Relaxed structures from a DFT study of interstitial Cl at the 1/2⟨110⟩ edge dislocation in Rh (Fm-3m)

They can include metastable forms and reference structures, such as a clean host or a free molecule. Learned potentials proposed many of the starting structures, and made any amorphous part.

The defect in the dipole's cell (ClRh744), relaxed in PBEsol with the first 502 atoms held:
745
Lattice="41.6992 0 0 0.0692 26.1953 2.3156 0 0 9.2623" pbc="T T T"
Rh 36.153 1.019 0.745
Rh 14 1.176 0.719
Rh 38.925 1.153 0.724
Rh 0.006 1.285 0.7
Rh 11.214 1.309 0.691
Rh 2.791 1.379 0.671
Rh 5.601 1.407 0.656
Rh 8.422 1.389 0.664
Rh 22.491 7.32 0.716
Rh 25.157 7.276 0.715
Rh 27.825 7.275 0.715
Rh 30.493 7.317 0.715
Rh 19.832 7.403 0.717
Rh 33.156 7.396 0.716
Rh 17.188 7.516 0.725
Rh 35.806 7.503 0.72
Rh 38.43 7.634 0.739
Rh 33.389 0.894 0.767
Rh 14.578 7.658 0.751
Rh 12.017 7.824 0.811
Rh 41.007 7.792 0.788
Rh 1.848 7.905 0.868
Rh 4.384 7.889 0.949
Rh 9.481 7.899 0.9
Rh 6.939 7.875 0.963
Rh 7.033 3.547 1.344
Rh 12.718 3.399 1.441
Rh 1.308 3.503 1.411
Rh 9.903 3.521 1.391
Rh 4.162 3.551 1.354
Rh 31.953 3.004 1.519
Rh 34.696 3.109 1.502
Rh 37.447 3.234 1.481
Rh 15.493 3.253 1.474
Rh 40.213 3.371 1.452
Rh 21.224 9.548 1.485
Rh 23.859 9.484 1.477
Rh 26.498 9.463 1.474
Rh 29.138 9.481 1.477
Rh 31.776 9.541 1.483
Rh 18.597 9.649 1.496
Rh 34.407 9.638 1.492
Rh 15.987 9.783 1.515
Rh 37.022 9.764 1.509
Rh 13.395 9.936 1.548
Rh 39.62 9.91 1.537
Rh 34.248 16.243 1.51
Rh 36.844 16.389 1.54
Rh 0.509 10.043 1.577
Rh 3.093 10.103 1.615
Rh 5.663 10.103 1.632
Rh 8.229 10.099 1.623
Rh 10.809 10.058 1.59
Rh 39.457 16.518 1.558
Rh 0.388 16.619 1.567
Rh 10.941 16.633 1.568
Rh 3.026 16.684 1.574
Rh 5.665 16.708 1.577
Rh 8.304 16.691 1.575
Rh 5.607 5.671 1.94
Rh 2.731 5.662 2.002
Rh 8.459 5.662 1.965
Rh 11.401 5.601 2.108
Rh 16.992 5.339 2.244
Rh 35.967 5.327 2.25
Rh 14.24 5.472 2.208
Rh 38.702 5.452 2.223
Rh 41.498 5.583 2.156
Rh 30.432 11.698 2.241
Rh 7.062 25.436 2.25
Rh 22.426 5.138 2.272
Rh 25.132 5.09 2.277
Rh 27.836 5.09 2.277
Rh 30.541 5.136 2.273
Rh 19.714 5.225 2.262
Rh 33.25 5.219 2.264
Rh 33.052 11.78 2.257
Rh 35.662 11.901 2.276
Rh 38.263 12.043 2.299
Rh 14.754 12.065 2.305
Rh 12.157 12.201 2.336
Rh 40.862 12.181 2.328
Rh 35.438 18.519 2.309
Rh 38.056 18.652 2.33
Rh 1.667 18.846 2.336
Rh 12.33 18.779 2.334
Rh 40.704 18.763 2.335
Rh 4.334 18.893 2.336
Rh 7.002 18.897 2.336
Rh 9.669 18.858 2.336
Rh 34.92 25 2.33
Rh 37.693 25.135 2.309
Rh 12.598 25.284 2.283
Rh 40.458 25.262 2.287
Rh 1.52 25.368 2.266
Rh 4.286 25.429 2.251
Rh 9.834 25.385 2.261
Rh 1.765 12.274 2.36
Rh 4.365 12.309 2.383
Rh 6.959 12.308 2.386
Rh 9.555 12.281 2.368
Rh 37.538 1.086 3.05
Rh 12.607 1.247 3.021
Rh 40.314 1.221 3.028
Rh 1.398 1.339 3
Rh 4.191 1.401 2.976
Rh 7.014 1.404 2.972
Rh 9.82 1.358 2.991
Rh 23.824 7.293 3.031
Rh 26.491 7.27 3.03
Rh 29.16 7.291 3.031
Rh 21.16 7.357 3.032
Rh 31.826 7.352 3.031
Rh 34.484 7.447 3.033
Rh 18.507 7.456 3.035
Rh 15.878 7.583 3.05
Rh 37.122 7.566 3.042
Rh 34.305 14.039 3.05
Rh 32.009 0.839 3.093
Rh 34.77 0.955 3.071
Rh 13.291 7.742 3.093
Rh 39.725 7.71 3.074
Rh 0.58 7.864 3.14
Rh 36.904 14.182 3.078
Rh 13.514 14.338 3.102
Rh 39.507 14.319 3.099
Rh 0.423 14.427 3.116
Rh 10.9 14.44 3.12
Rh 3.044 14.491 3.131
Rh 5.663 14.512 3.139
Rh 8.281 14.496 3.134
Rh 36.52 20.767 3.131
Rh 39.245 20.887 3.111
Rh 0.26 20.987 3.099
Rh 11.084 21.003 3.098
Rh 2.967 21.057 3.092
Rh 5.671 21.086 3.089
Rh 8.376 21.067 3.091
Rh 3.115 7.908 3.229
Rh 10.748 7.88 3.169
Rh 5.66 7.875 3.282
Rh 8.213 7.888 3.255
Rh 2.727 3.541 3.696
Rh 5.598 3.55 3.658
Rh 8.47 3.543 3.677
Rh 11.318 3.47 3.736
Rh 30.584 2.962 3.841
Rh 33.324 3.054 3.827
Rh 16.875 3.184 3.803
Rh 36.07 3.17 3.808
Rh 14.108 3.325 3.774
Rh 38.828 3.302 3.783
Rh 41.604 3.441 3.75
Rh 22.541 9.511 3.796
Rh 25.179 9.468 3.791
Rh 27.818 9.467 3.79
Rh 30.457 9.506 3.795
Rh 19.909 9.594 3.805
Rh 33.093 9.586 3.803
Rh 17.29 9.713 3.82
Rh 35.717 9.698 3.815
Rh 38.323 9.835 3.837
Rh 14.689 9.859 3.846
Rh 35.545 16.317 3.842
Rh 1.567 23.199 3.843
Rh 9.782 23.215 3.841
Rh 4.304 23.256 3.836
Rh 7.043 23.263 3.835
Rh 12.102 10.006 3.884
Rh 40.914 9.983 3.872
Rh 1.802 10.084 3.913
Rh 4.38 10.106 3.942
Rh 6.945 10.101 3.946
Rh 9.517 10.087 3.924
Rh 38.149 16.457 3.866
Rh 12.256 16.589 3.879
Rh 40.77 16.573 3.879
Rh 1.706 16.656 3.886
Rh 4.346 16.701 3.892
Rh 6.985 16.704 3.892
Rh 9.623 16.667 3.887
Rh 35.018 22.852 3.903
Rh 37.778 22.985 3.877
Rh 12.524 23.124 3.856
Rh 40.526 23.104 3.858
Rh 9.921 5.642 4.338
Rh 4.181 5.672 4.271
Rh 7.027 5.668 4.258
Rh 1.252 5.631 4.398
Rh 15.623 5.404 4.545
Rh 12.839 5.542 4.488
Rh 40.089 5.519 4.515
Rh 23.779 5.109 4.591
Rh 26.484 5.084 4.593
Rh 29.188 5.107 4.591
Rh 21.071 5.178 4.583
Rh 31.895 5.173 4.585
Rh 18.355 5.279 4.57
Rh 34.607 5.27 4.573
Rh 37.33 5.388 4.554
Rh 31.743 11.733 4.564
Rh 34.359 11.836 4.581
Rh 16.052 11.989 4.606
Rh 36.964 11.971 4.602
Rh 13.456 12.138 4.636
Rh 39.562 12.115 4.629
Rh 34.145 18.441 4.602
Rh 36.742 18.589 4.638
Rh 39.378 18.711 4.65
Rh 36.308 25.068 4.635
Rh 39.076 25.2 4.614
Rh 0.14 25.319 4.592
Rh 11.216 25.34 4.587
Rh 2.901 25.405 4.573
Rh 5.673 25.44 4.565
Rh 8.449 25.417 4.569
Rh 0.464 12.235 4.659
Rh 10.856 12.248 4.668
Rh 3.066 12.298 4.689
Rh 5.662 12.311 4.703
Rh 8.256 12.3 4.695
Rh 0.334 18.808 4.651
Rh 11.001 18.823 4.651
Rh 3 18.874 4.652
Rh 5.669 18.9 4.652
Rh 8.336 18.883 4.652
Rh 33.53 24.933 4.658
Rh 0.006 1.285 5.331
Rh 11.214 1.309 5.322
Rh 2.791 1.379 5.302
Rh 5.601 1.407 5.287
Rh 8.422 1.389 5.295
Rh 22.491 7.32 5.347
Rh 25.157 7.276 5.346
Rh 27.825 7.275 5.346
Rh 30.493 7.317 5.347
Rh 19.832 7.403 5.348
Rh 33.156 7.396 5.347
Rh 33.389 0.894 5.398
Rh 36.153 1.019 5.376
Rh 14 1.176 5.35
Rh 38.925 1.153 5.355
Rh 17.188 7.516 5.356
Rh 35.806 7.503 5.351
Rh 38.43 7.634 5.37
Rh 14.578 7.658 5.382
Rh 12.017 7.824 5.443
Rh 41.007 7.792 5.419
Rh 33.005 13.975 5.351
Rh 35.604 14.11 5.38
Rh 38.204 14.253 5.405
Rh 12.208 14.394 5.427
Rh 40.813 14.378 5.423
Rh 1.733 14.465 5.44
Rh 9.59 14.474 5.443
Rh 37.885 20.829 5.435
Rh 40.603 20.94 5.42
Rh 1.614 21.026 5.41
Rh 9.729 21.04 5.409
Rh 12.44 20.958 5.419
Rh 4.32 21.077 5.406
Rh 7.023 21.083 5.405
Rh 1.848 7.905 5.5
Rh 9.481 7.899 5.531
Rh 4.354 14.506 5.452
Rh 6.972 14.509 5.454
Rh 35.145 20.702 5.464
Rh 4.384 7.889 5.58
Rh 6.939 7.875 5.594
Rh 1.308 3.503 6.042
Rh 7.033 3.547 5.975
Rh 9.903 3.521 6.022
Rh 4.162 3.551 5.985
Rh 34.696 3.109 6.133
Rh 37.447 3.234 6.112
Rh 15.493 3.252 6.105
Rh 12.718 3.399 6.072
Rh 40.213 3.371 6.083
Rh 21.224 9.548 6.116
Rh 23.859 9.484 6.108
Rh 26.498 9.463 6.105
Rh 29.138 9.481 6.108
Rh 31.776 9.541 6.114
Rh 18.597 9.649 6.127
Rh 34.407 9.638 6.123
Rh 15.987 9.783 6.147
Rh 37.022 9.764 6.14
Rh 34.248 16.243 6.141
Rh 5.673 23.266 6.15
Rh 31.953 3.004 6.15
Rh 13.395 9.936 6.179
Rh 39.62 9.91 6.169
Rh 0.509 10.043 6.208
Rh 3.093 10.103 6.246
Rh 10.809 10.058 6.221
Rh 36.844 16.389 6.171
Rh 39.457 16.518 6.189
Rh 0.388 16.619 6.198
Rh 10.941 16.633 6.199
Rh 3.026 16.684 6.205
Rh 5.665 16.708 6.208
Rh 8.304 16.691 6.206
Rh 36.4 22.92 6.205
Rh 39.153 23.047 6.183
Rh 0.198 23.155 6.166
Rh 2.935 23.233 6.154
Rh 8.413 23.245 6.153
Rh 11.152 23.174 6.163
Rh 5.663 10.103 6.263
Rh 8.229 10.099 6.254
Rh 2.731 5.662 6.633
Rh 5.607 5.671 6.571
Rh 8.459 5.662 6.597
Rh 11.401 5.601 6.739
Rh 14.24 5.472 6.839
Rh 41.498 5.583 6.787
Rh 22.426 5.138 6.903
Rh 25.132 5.09 6.908
Rh 27.836 5.09 6.908
Rh 30.541 5.136 6.904
Rh 19.714 5.225 6.893
Rh 33.25 5.219 6.895
Rh 16.992 5.339 6.875
Rh 35.967 5.327 6.881
Rh 38.702 5.452 6.854
Rh 30.432 11.698 6.872
Rh 33.052 11.78 6.888
Rh 35.662 11.901 6.907
Rh 38.263 12.043 6.93
Rh 14.754 12.065 6.936
Rh 35.438 18.519 6.94
Rh 37.693 25.135 6.94
Rh 12.598 25.284 6.914
Rh 40.458 25.262 6.919
Rh 1.52 25.368 6.897
Rh 4.286 25.429 6.883
Rh 7.062 25.436 6.881
Rh 9.834 25.385 6.892
Rh 12.157 12.201 6.967
Rh 40.862 12.181 6.959
Rh 1.765 12.274 6.991
Rh 4.365 12.309 7.014
Rh 6.959 12.308 7.017
Rh 9.555 12.281 6.999
Rh 38.056 18.652 6.961
Rh 1.667 18.846 6.967
Rh 12.33 18.779 6.965
Rh 40.704 18.763 6.967
Rh 4.334 18.893 6.967
Rh 7.002 18.897 6.967
Rh 9.669 18.858 6.967
Rh 34.92 25 6.961
Rh 1.398 1.339 7.631
Rh 4.191 1.401 7.607
Rh 7.014 1.404 7.603
Rh 9.82 1.358 7.622
Rh 32.009 0.839 7.724
Rh 34.77 0.955 7.702
Rh 37.538 1.086 7.681
Rh 12.607 1.247 7.652
Rh 40.314 1.221 7.659
Rh 23.824 7.293 7.662
Rh 26.491 7.27 7.661
Rh 29.16 7.291 7.662
Rh 21.16 7.357 7.663
Rh 31.826 7.352 7.662
Rh 34.484 7.447 7.663
Rh 18.507 7.456 7.666
Rh 15.878 7.583 7.681
Rh 37.122 7.566 7.673
Rh 13.291 7.742 7.723
Rh 39.725 7.71 7.705
Rh 34.305 14.039 7.682
Rh 36.904 14.182 7.709
Rh 13.514 14.338 7.733
Rh 39.507 14.319 7.73
Rh 0.423 14.427 7.747
Rh 39.245 20.887 7.742
Rh 0.26 20.987 7.73
Rh 11.084 21.003 7.729
Rh 2.967 21.057 7.723
Rh 5.671 21.086 7.721
Rh 8.376 21.067 7.722
Rh 0.58 7.864 7.771
Rh 10.748 7.88 7.8
Rh 10.9 14.44 7.751
Rh 3.044 14.491 7.762
Rh 5.663 14.512 7.77
Rh 8.281 14.496 7.765
Rh 36.52 20.767 7.763
Rh 3.115 7.909 7.86
Rh 5.66 7.875 7.913
Rh 8.213 7.888 7.885
Rh 2.727 3.541 8.327
Rh 5.598 3.55 8.288
Rh 8.47 3.543 8.308
Rh 16.874 3.183 8.434
Rh 36.07 3.17 8.439
Rh 14.108 3.325 8.405
Rh 38.828 3.302 8.414
Rh 41.604 3.441 8.381
Rh 11.318 3.469 8.366
Rh 22.541 9.511 8.427
Rh 25.179 9.468 8.421
Rh 27.818 9.467 8.421
Rh 30.457 9.506 8.426
Rh 19.909 9.594 8.436
Rh 33.093 9.586 8.434
Rh 35.717 9.698 8.446
Rh 30.584 2.962 8.472
Rh 33.324 3.054 8.457
Rh 17.29 9.713 8.451
Rh 38.323 9.835 8.468
Rh 14.689 9.859 8.477
Rh 12.102 10.006 8.515
Rh 40.914 9.983 8.503
Rh 1.802 10.084 8.544
Rh 35.545 16.317 8.473
Rh 38.149 16.457 8.497
Rh 12.256 16.589 8.51
Rh 40.77 16.573 8.51
Rh 1.706 16.656 8.517
Rh 4.346 16.701 8.523
Rh 6.985 16.704 8.523
Rh 9.623 16.667 8.518
Rh 35.018 22.852 8.534
Rh 37.778 22.985 8.508
Rh 12.524 23.124 8.487
Rh 40.526 23.104 8.489
Rh 1.567 23.199 8.474
Rh 9.782 23.215 8.472
Rh 4.304 23.256 8.467
Rh 7.043 23.263 8.466
Rh 4.38 10.106 8.573
Rh 6.945 10.101 8.577
Rh 9.517 10.087 8.555
Rh 4.181 5.672 8.902
Rh 7.027 5.668 8.889
Rh 1.251 5.631 9.029
Rh 9.921 5.642 8.969
Rh 12.839 5.542 9.119
Rh 40.089 5.519 9.145
Rh 23.779 5.109 9.221
Rh 26.484 5.084 9.224
Rh 29.188 5.107 9.222
Rh 21.071 5.178 9.214
Rh 31.895 5.173 9.216
Rh 18.355 5.279 9.201
Rh 34.607 5.27 9.204
Rh 15.623 5.404 9.176
Rh 37.33 5.388 9.185
Rh 31.743 11.733 9.195
Rh 34.359 11.836 9.212
Rh 16.052 11.989 9.237
Rh 36.964 11.971 9.233
Rh 34.145 18.441 9.233
Rh 39.076 25.2 9.245
Rh 0.14 25.319 9.223
Rh 11.216 25.34 9.218
Rh 2.901 25.405 9.204
Rh 5.673 25.44 9.196
Rh 8.449 25.417 9.2
Rh 13.456 12.138 9.266
Rh 39.562 12.115 9.259
Rh 0.464 12.235 9.29
Rh 10.856 12.248 9.299
Rh 3.066 12.298 9.32
Rh 5.662 12.311 9.334
Rh 8.256 12.3 9.326
Rh 36.742 18.589 9.269
Rh 39.378 18.711 9.28
Rh 0.334 18.808 9.282
Rh 11.001 18.823 9.282
Rh 3 18.874 9.282
Rh 5.669 18.9 9.283
Rh 8.336 18.883 9.282
Rh 33.53 24.933 9.288
Rh 36.308 25.068 9.266
Rh 33.005 13.975 9.982
Rh 35.604 14.11 10.011
Rh 38.204 14.253 10.035
Rh 1.614 21.026 10.041
Rh 9.729 21.04 10.04
Rh 12.44 20.958 10.05
Rh 4.32 21.078 10.036
Rh 7.023 21.083 10.036
Rh 12.208 14.394 10.057
Rh 40.813 14.378 10.054
Rh 1.733 14.465 10.071
Rh 4.354 14.506 10.083
Rh 6.972 14.509 10.085
Rh 9.59 14.474 10.074
Rh 35.145 20.702 10.095
Rh 37.885 20.829 10.066
Rh 40.603 20.94 10.051
Rh 36.4 22.92 10.836
Rh 39.153 23.047 10.813
Rh 0.198 23.155 10.796
Rh 2.935 23.233 10.785
Rh 8.413 23.245 10.784
Rh 11.152 23.174 10.794
Rh 5.673 23.266 10.781
Rh 22.326 0.773 0.743
Rh 19.55 0.907 0.737
Rh 16.773 1.045 0.732
Rh 25.096 0.703 0.762
Rh 27.858 0.723 0.771
Rh 30.643 0.811 0.783
Rh 23.746 2.915 1.51
Rh 26.476 2.895 1.517
Rh 29.209 2.929 1.519
Rh 21.008 3.002 1.5
Rh 18.256 3.123 1.49
Rh 23.941 16.02 1.471
Rh 26.508 16.018 1.461
Rh 29.08 16.041 1.466
Rh 21.353 16.107 1.493
Rh 31.661 16.115 1.489
Rh 18.769 16.26 1.519
Rh 16.178 16.404 1.542
Rh 13.567 16.533 1.558
Rh 25.192 11.649 2.243
Rh 27.813 11.65 2.241
Rh 22.722 18.198 2.234
Rh 25.24 18.244 2.159
Rh 27.783 18.216 2.191
Rh 30.313 18.251 2.226
Rh 22.571 11.694 2.253
Rh 19.955 11.788 2.265
Rh 17.351 11.916 2.281
Rh 20.158 18.377 2.271
Rh 32.855 18.37 2.274
Rh 17.578 18.534 2.309
Rh 14.965 18.666 2.323
Rh 23.745 24.738 2.308
Rh 26.548 24.691 2.325
Rh 20.905 24.879 2.304
Rh 18.117 25.033 2.304
Rh 15.353 25.166 2.296
Rh 29.409 24.814 2.374
Rh 32.168 24.891 2.353
Rh 15.385 1.114 3.042
Rh 23.909 13.849 3.014
Rh 26.506 13.83 3.005
Rh 21.308 13.922 3.039
Rh 29.104 13.853 3.01
Rh 31.706 13.923 3.028
Rh 21.659 20.432 3.005
Rh 23.707 0.727 3.066
Rh 26.49 0.728 3.094
Rh 20.941 0.838 3.056
Rh 29.261 0.775 3.097
Rh 18.162 0.977 3.05
Rh 18.708 14.056 3.059
Rh 16.114 14.198 3.08
Rh 19.084 20.651 3.09
Rh 16.435 20.787 3.094
Rh 13.763 20.906 3.1
Rh 31.024 20.533 3.247
Rh 33.799 20.636 3.162
Rh 25.558 20.498 3.337
Rh 28.207 20.477 3.407
Rh 25.109 2.897 3.83
Rh 27.849 2.915 3.839
Rh 22.378 2.954 3.821
Rh 19.633 3.062 3.811
Rh 22.647 16.05 3.803
Rh 25.224 16.03 3.772
Rh 27.79 16.026 3.778
Rh 30.369 16.068 3.792
Rh 20.057 16.173 3.82
Rh 32.953 16.177 3.816
Rh 17.474 16.333 3.849
Rh 14.874 16.471 3.867
Rh 20.737 22.734 3.875
Rh 32.285 22.733 3.932
Rh 17.974 22.888 3.868
Rh 15.246 23.015 3.862
Rh 26.755 22.634 3.984
Rh 29.531 22.649 3.975
Rh 23.751 22.717 3.951
Cl 23.515 20.476 4.203
Rh 26.519 18.238 4.494
Rh 29.05 18.219 4.518
Rh 26.502 11.646 4.556
Rh 21.263 11.737 4.575
Rh 23.882 11.668 4.564
Rh 29.123 11.668 4.557
Rh 18.652 11.849 4.588
Rh 23.972 18.201 4.557
Rh 21.427 18.27 4.578
Rh 31.582 18.299 4.568
Rh 18.877 18.467 4.612
Rh 16.273 18.601 4.633
Rh 13.647 18.724 4.645
Rh 22.304 24.798 4.618
Rh 19.508 24.961 4.622
Rh 16.735 25.102 4.617
Rh 13.972 25.229 4.605
Rh 25.22 24.751 4.668
Rh 28.013 24.79 4.686
Rh 30.786 24.845 4.679
Rh 25.209 13.842 5.321
Rh 27.805 13.836 5.322
Rh 22.609 13.882 5.345
Rh 30.405 13.881 5.334
Rh 25.082 0.7 5.393
Rh 27.885 0.75 5.419
Rh 22.327 0.772 5.379
Rh 30.641 0.808 5.413
Rh 19.552 0.904 5.367
Rh 16.774 1.045 5.363
Rh 20.006 13.985 5.365
Rh 17.411 14.127 5.386
Rh 14.815 14.27 5.407
Rh 20.454 20.568 5.408
Rh 17.775 20.725 5.408
Rh 15.115 20.849 5.415
Rh 32.403 20.58 5.516
Rh 29.6 20.496 5.635
Rh 26.679 20.473 5.774
Rh 23.744 2.917 6.14
Rh 26.473 2.892 6.149
Rh 21.008 3.002 6.131
Rh 18.255 3.123 6.121
Rh 23.941 16.043 6.111
Rh 26.503 16.031 6.091
Rh 29.078 16.04 6.098
Rh 21.356 16.115 6.125
Rh 31.661 16.114 6.119
Rh 29.218 2.939 6.157
Rh 18.773 16.264 6.154
Rh 16.18 16.406 6.175
Rh 13.567 16.533 6.189
Rh 22.09 22.633 6.184
Rh 19.362 22.816 6.186
Rh 33.659 22.792 6.232
Rh 16.611 22.955 6.183
Rh 13.879 23.073 6.173
Rh 28.103 22.612 6.3
Rh 25.37 22.674 6.281
Rh 30.907 22.682 6.267
Rh 23.86 20.599 6.394
Rh 27.788 18.22 6.81
Rh 25.258 18.302 6.839
Rh 27.814 11.647 6.871
Rh 22.571 11.695 6.884
Rh 25.192 11.651 6.872
Rh 19.955 11.787 6.896
Rh 17.351 11.918 6.913
Rh 22.707 18.235 6.882
Rh 30.315 18.246 6.856
Rh 20.174 18.396 6.911
Rh 32.857 18.367 6.905
Rh 17.583 18.537 6.941
Rh 23.722 24.718 6.923
Rh 20.912 24.883 6.944
Rh 18.116 25.032 6.934
Rh 15.352 25.166 6.927
Rh 14.965 18.666 6.955
Rh 26.631 24.784 7.027
Rh 29.404 24.807 6.998
Rh 32.168 24.889 6.984
Rh 23.91 13.848 7.645
Rh 26.51 13.825 7.632
Rh 29.106 13.85 7.641
Rh 23.71 0.726 7.701
Rh 26.465 0.692 7.712
Rh 20.941 0.833 7.686
Rh 29.263 0.773 7.734
Rh 18.16 0.978 7.682
Rh 15.384 1.114 7.673
Rh 21.306 13.925 7.669
Rh 31.706 13.923 7.659
Rh 18.71 14.057 7.691
Rh 16.115 14.201 7.712
Rh 19.112 20.659 7.715
Rh 16.447 20.788 7.731
Rh 13.766 20.905 7.73
Rh 21.746 20.484 7.761
Rh 33.791 20.636 7.796
Rh 30.996 20.529 7.884
Rh 28.147 20.477 8.005
Rh 19.635 3.059 8.441
Rh 25.234 16.011 8.406
Rh 27.795 16.022 8.404
Rh 22.651 16.06 8.429
Rh 30.37 16.068 8.423
Rh 32.954 16.176 8.447
Rh 25.363 20.439 8.363
Rh 23.572 22.496 8.446
Rh 25.109 2.896 8.459
Rh 27.837 2.901 8.464
Rh 22.379 2.952 8.451
Rh 20.069 16.191 8.455
Rh 17.479 16.337 8.48
Rh 14.876 16.472 8.498
Rh 20.73 22.752 8.517
Rh 17.975 22.889 8.499
Rh 15.243 23.014 8.492
Rh 26.738 22.619 8.644
Rh 29.51 22.641 8.587
Rh 32.279 22.729 8.561
Rh 26.531 18.224 9.135
Rh 29.053 18.225 9.145
Rh 26.504 11.643 9.186
Rh 21.262 11.736 9.206
Rh 23.881 11.663 9.193
Rh 29.124 11.666 9.189
Rh 18.652 11.849 9.219
Rh 23.998 18.18 9.152
Rh 21.464 18.316 9.22
Rh 31.584 18.299 9.199
Rh 18.884 18.467 9.241
Rh 22.335 24.789 9.249
Rh 16.732 25.101 9.248
Rh 13.972 25.229 9.237
Rh 16.278 18.603 9.263
Rh 13.649 18.724 9.276
Rh 25.119 24.68 9.255
Rh 28.023 24.783 9.33
Rh 30.782 24.84 9.306
Rh 19.501 24.964 9.254
Rh 25.21 13.825 9.951
Rh 27.805 13.838 9.952
Rh 22.607 13.88 9.968
Rh 30.405 13.881 9.966
Rh 20.006 13.989 9.995
Rh 17.41 14.124 10.016
Rh 14.814 14.27 10.037
Rh 20.458 20.594 10.017
Rh 17.783 20.724 10.037
Rh 15.109 20.849 10.044
Rh 23.251 20.418 10.081
Rh 32.403 20.579 10.145
Rh 29.606 20.504 10.263
Rh 26.888 20.485 10.385
Rh 25.021 22.446 10.768
Rh 22.183 22.664 10.832
Rh 19.359 22.82 10.822
Rh 16.608 22.953 10.81
Rh 13.88 23.074 10.805
Rh 28.16 22.637 10.938
Rh 30.909 22.686 10.895
Rh 33.656 22.791 10.862
